Relaxed crystal structures

Ca3PtP2 (Pnma), relaxed in r2SCAN:
{"group": "Pnma", "cell": {"a": 11.28, "b": 4.225, "c": 11.421}, "sites": [["Ca", "4c", 0.0573, 0.25, 0.1207], ["Ca", "4c", 0.2082, 0.25, 0.8095], ["Ca", "4c", 0.3782, 0.25, 0.052], ["Pt", "4c", 0.1267, 0.25, 0.3635], ["P", "4c", 0.3088, 0.25, 0.4893], ["P", "4c", 0.4795, 0.25, 0.8111]]}

OsPtP4 (P21), relaxed in r2SCAN:
{"group": "P2_1", "cell": {"a": 5.8, "b": 5.832, "c": 5.915, "beta": 111.09}, "sites": [["Pt", "2a", 0.2707, 0, 0.0373], ["Os", "2a", 0.7285, -0.0009, 0.4583], ["P", "2a", 0.3203, 0.381, 0.925], ["P", "2a", 0.6501, 0.6279, 0.5457], ["P", "2a", 0.1589, 0.6142, 0.1247], ["P", "2a", 0.8433, 0.3791, 0.387]]}

PtSiP (P21/c), relaxed in r2SCAN:
{"group": "P2_1/c", "cell": {"a": 5.919, "b": 5.954, "c": 6.032, "beta": 114.07}, "sites": [["Pt", "4e", 0.2655, 0.0008, 0.2863], ["Si", "4e", 0.3334, 0.3752, 0.1874], ["P", "4e", 0.165, 0.6199, 0.3673]]}

Ta4PtP (P4/mcc), relaxed in r2SCAN:
{"group": "P4/mcc", "cell": {"a": 6.214, "c": 5.111}, "sites": [["Ta", "8m", 0.1706, 0.6516, 0], ["Pt", "2a", 0, 0, 0.25], ["P", "2c", 0.5, 0.5, 0.25]]}

WPtP (Pnma), relaxed in PBEsol:
{"group": "Pnma", "cell": {"a": 5.607, "b": 3.999, "c": 7.677}, "sites": [["W", "4c", 0.0165, 0.25, 0.6612], ["Pt", "4c", 0.1233, 0.25, 0.0859], ["P", "4c", 0.7157, 0.25, 0.1162]]}

PtP2 (Pa-3), no spin, relaxed in r2SCAN:
{"group": "Pa-3", "cell": {"a": 5.724}, "sites": [["Pt", "4a", 0, 0, 0], ["P", "8c", 0.39, 0.39, 0.39]]}

CoPtP4 (P21/c), relaxed in r2SCAN:
{"group": "P2_1/c", "cell": {"a": 5.568, "b": 5.567, "c": 5.578, "beta": 90.58}, "sites": [["Pt", "2a", 0, 0, 0], ["Co", "2d", 0.5, 0, 0.5], ["P", "4e", 0.4048, 0.3792, 0.3775], ["P", "4e", 0.8724, 0.1033, 0.6021]]}

CoPtP3S (P21), no spin, relaxed in r2SCAN:
{"group": "P2_1", "cell": {"a": 5.576, "b": 5.575, "c": 5.587, "beta": 89.99}, "sites": [["Pt", "2a", 0.0087, 0, 0.7492], ["Co", "2a", 0.5007, -0.0058, 0.2553], ["S", "2a", 0.3972, 0.3798, 0.1336], ["P", "2a", 0.6014, 0.6162, 0.3709], ["P", "2a", 0.877, 0.1036, 0.3576], ["P", "2a", 0.1226, 0.8933, 0.1465]]}

FePtP6 (Pn-3), relaxed in r2SCAN:
{"group": "Pn-3", "origin": 2, "cell": {"a": 7.896}, "sites": [["Pt", "4b", 0, 0, 0], ["Fe", "4c", 0.5, 0.5, 0.5], ["P", "24h", 0.2613, 0.6019, 0.3914]]}
